Relaxed structures: BaTiN2

One point defect at a time was put into BaTiN2: N vacancy (4-fold site); Ti vacancy; H interstitial. The perfect cell has 32 atoms. Its lattice was held, and the atoms relaxed.

BaTiN2 (P4/nmm), relaxed in r2SCAN+D3(BJ):
{"group": "P4/nmm", "origin": 2, "cell": {"a": 3.972, "c": 7.981}, "sites": [["Ba", "2c", 0.25, 0.25, 0.3318], ["N", "2a", 0.25, 0.75, 0], ["N", "2c", 0.25, 0.25, 0.6937], ["Ti", "2c", 0.25, 0.25, 0.9206]]}

A neutral N vacancy (4-fold site) in BaTiN2 (P4/nmm), 32-atom cell, spin-polarized, relaxed in r2SCAN:
{"group": "I-4m2", "cell": {"a": 7.97, "c": 16.081}, "sites": [["Ba", "8i", 0, 0.2474, 0.3321], ["Ba", "8i", 0, 0.2519, 0.8349], ["N", "2b", 0, 0, 0.5], ["N", "4f", 0, 0.5, 0.0089], ["N", "8g", 0.242, 0.242, 0], ["N", "8i", 0, 0.2484, 0.1551], ["N", "8i", 0, 0.2514, 0.6497], ["Ti", "8i", 0, 0.249, 0.5371], ["Ti", "8i", 0, 0.261, 0.042]]}

A neutral N vacancy (4-fold site) in BaTiN2 (P4/nmm), 32-atom cell, spin-polarized, relaxed in PBEsol:
{"group": "I-4m2", "cell": {"a": 7.911, "c": 15.894}, "sites": [["Ba", "8i", 0, 0.2474, 0.3323], ["Ba", "8i", 0, 0.2523, 0.8346], ["N", "2b", 0, 0, 0.5], ["N", "4f", 0, 0.5, 0.0099], ["N", "8g", 0.2421, 0.2421, 0], ["N", "8i", 0, 0.2478, 0.1561], ["N", "8i", 0, 0.2515, 0.6504], ["Ti", "8i", 0, 0.2492, 0.5365], ["Ti", "8i", 0, 0.2604, 0.0419]]}

A neutral N vacancy (4-fold site) in BaTiN2 (P4/nmm), 32-atom cell, spin-polarized, relaxed in r2SCAN+D3(BJ):
{"group": "I-4m2", "cell": {"a": 7.945, "c": 15.962}, "sites": [["Ba", "8i", 0, 0.2475, 0.3321], ["Ba", "8i", 0, 0.2519, 0.8342], ["N", "2b", 0, 0, 0.5], ["N", "4f", 0, 0.5, 0.0088], ["N", "8g", 0.2422, 0.2422, 0], ["N", "8i", 0, 0.248, 0.1557], ["N", "8i", 0, 0.2514, 0.6505], ["Ti", "8i", 0, 0.2492, 0.5372], ["Ti", "8i", 0, 0.2604, 0.042]]}

A neutral Ti vacancy in BaTiN2 (P4/nmm), 32-atom cell, spin-polarized, relaxed in r2SCAN:
{"group": "I4mm", "cell": {"a": 7.97, "c": 16.081}, "sites": [["Ba", "2a", 0, 0, 0.1603], ["Ba", "2a", 0, 0, 0.6448], ["Ba", "4b", 0, 0.5, 0.1694], ["Ba", "8c", 0.2472, 0.2472, 0.3349], ["N", "2a", 0, 0, 0.311], ["N", "2a", 0, 0, 0.8454], ["N", "4b", 0, 0.5, 0.35], ["N", "8c", 0.2469, 0.2469, 0.1529], ["N", "8d", 0, 0.247, 0.9966], ["N", "8d", 0, 0.2671, 0.5136], ["Ti", "2a", 0, 0, 0.9588], ["Ti", "4b", 0, 0.5, 0.4653], ["Ti", "8c", 0.2491, 0.2491, 0.5395]]}

A neutral Ti vacancy in BaTiN2 (P4/nmm), 32-atom cell, spin-polarized, relaxed in PBEsol (doubtful):
{"group": "I4mm", "cell": {"a": 7.911, "c": 15.894}, "sites": [["Ba", "2a", 0, 0, 0.1612], ["Ba", "2a", 0, 0, 0.6447], ["Ba", "4b", 0, 0.5, 0.1689], ["Ba", "8c", 0.2477, 0.2477, 0.3349], ["N", "2a", 0, 0, 0.3121], ["N", "2a", 0, 0, 0.844], ["N", "4b", 0, 0.5, 0.3484], ["N", "8c", 0.246, 0.246, 0.1539], ["N", "8d", 0, 0.247, 0.9958], ["N", "8d", 0, 0.2673, 0.5147], ["Ti", "2a", 0, 0, 0.9594], ["Ti", "4b", 0, 0.5, 0.4657], ["Ti", "8c", 0.2493, 0.2493, 0.5387]]}

A neutral Ti vacancy in BaTiN2 (P4/nmm), 32-atom cell, spin-polarized, relaxed in r2SCAN+D3(BJ):
{"group": "I4mm", "cell": {"a": 7.945, "c": 15.962}, "sites": [["Ba", "2a", 0, 0, 0.1601], ["Ba", "2a", 0, 0, 0.6472], ["Ba", "4b", 0, 0.5, 0.1697], ["Ba", "8c", 0.2468, 0.2468, 0.3349], ["N", "2a", 0, 0, 0.3117], ["N", "2a", 0, 0, 0.8442], ["N", "4b", 0, 0.5, 0.3491], ["N", "8c", 0.2472, 0.2472, 0.1537], ["N", "8d", 0, 0.2472, 0.9967], ["N", "8d", 0, 0.266, 0.5128], ["Ti", "2a", 0, 0, 0.9584], ["Ti", "4b", 0, 0.5, 0.465], ["Ti", "8c", 0.2488, 0.2488, 0.5395]]}

A neutral H interstitial in BaTiN2 (P4/nmm), 32-atom cell, spin-polarized, relaxed in r2SCAN:
33
Lattice="0 7.9698 0 -7.9698 0 0 3.9849 3.9849 8.0407" pbc="T T T"
N -7.906 0.033 0.006
N -3.928 0.033 0.006
N -7.892 4.017 0.011
N -3.942 4.017 0.011
N -1.932 2.026 0.053
Ti -3.933 2.025 0.639
Ti 0.069 2.025 0.639
Ti -3.919 6.005 0.633
Ti 0.055 6.005 0.633
N -3.953 2.022 2.464
N 0.089 2.022 2.464
N -3.92 6.002 2.453
N 0.056 6.002 2.453
Ba -1.932 7.98 2.584
Ba -5.917 4.041 2.682
Ba -1.932 3.988 2.69
Ba -5.917 7.992 2.679
H -1.932 8.891 5.087
Ba -3.936 6.005 5.395
Ba 0.072 6.005 5.395
Ba -4.049 10.074 5.423
Ba 0.185 10.074 5.423
N -1.932 7.967 5.515
N -1.932 3.961 5.592
N 2.053 4.055 5.606
N 2.053 7.983 5.619
Ti -1.932 4.006 7.417
Ti 2.053 4.044 7.445
Ti 2.053 7.994 7.444
Ti -1.932 8.015 7.487
N -1.932 6.034 7.98
N -1.932 9.966 8.037
N 2.053 10.002 8.024

A neutral H interstitial in BaTiN2 (P4/nmm), 32-atom cell, spin-polarized, relaxed in PBEsol:
33
Lattice="0 7.9115 0 -7.9115 0 0 3.9557 3.9557 7.9469" pbc="T T T"
N -7.849 0.032 0.005
N -3.898 0.032 0.005
N -7.836 3.987 0.012
N -3.911 3.987 0.012
N -5.874 5.939 0.012
N -1.918 2.01 0.07
Ti -3.906 2.009 0.626
Ti 0.07 2.009 0.626
Ti -3.888 5.96 0.62
Ti 0.053 5.96 0.62
N -3.884 5.957 2.439
N 0.048 5.957 2.439
N -3.932 2.006 2.45
N 0.096 2.006 2.45
Ba -1.918 7.927 2.554
Ba -5.874 4.016 2.651
Ba -1.918 3.955 2.665
Ba -5.874 7.929 2.652
H -1.918 8.861 5.015
Ba -3.902 5.96 5.328
Ba 0.066 5.96 5.328
N -1.918 7.921 5.44
Ba -4.027 9.998 5.362
Ba 0.191 9.998 5.362
N -1.918 3.913 5.512
N 2.038 4.035 5.526
N 2.038 7.909 5.541
Ti -1.918 3.971 7.337
Ti 2.038 4.016 7.363
Ti 2.038 7.931 7.365
Ti -1.918 7.957 7.401
N -1.918 5.987 7.871
N 2.038 9.93 7.914

A neutral H interstitial in BaTiN2 (P4/nmm), 32-atom cell, spin-polarized, relaxed in r2SCAN+D3(BJ):
33
Lattice="0 7.9446 0 -7.9446 0 0 3.9723 3.9723 7.9812" pbc="T T T"
N -7.881 0.033 0.007
N -3.915 0.033 0.007
N -7.868 4.004 0.011
N -3.929 4.004 0.011
N -5.898 5.962 0
N -1.926 2.02 0.058
Ti -3.921 2.018 0.637
Ti 0.069 2.018 0.637
Ti -3.906 5.986 0.629
Ti 0.054 5.986 0.629
N -3.905 5.982 2.447
N 0.053 5.982 2.447
N -3.942 2.015 2.46
N 0.09 2.015 2.46
Ba -1.926 7.956 2.572
Ba -5.898 4.03 2.665
Ba -1.926 3.975 2.676
Ba -5.898 7.965 2.665
H -1.926 8.878 5.052
Ba -3.921 5.985 5.348
Ba 0.069 5.985 5.348
Ba -4.038 10.04 5.372
Ba 0.186 10.04 5.372
N -1.926 3.943 5.538
N -1.926 7.948 5.463
N 2.046 4.047 5.553
N 2.046 7.953 5.565
Ti -1.926 3.991 7.361
Ti 2.046 4.032 7.388
Ti -1.926 7.99 7.43
Ti 2.046 7.967 7.388
N -1.926 6.014 7.918
N 2.046 9.97 7.961
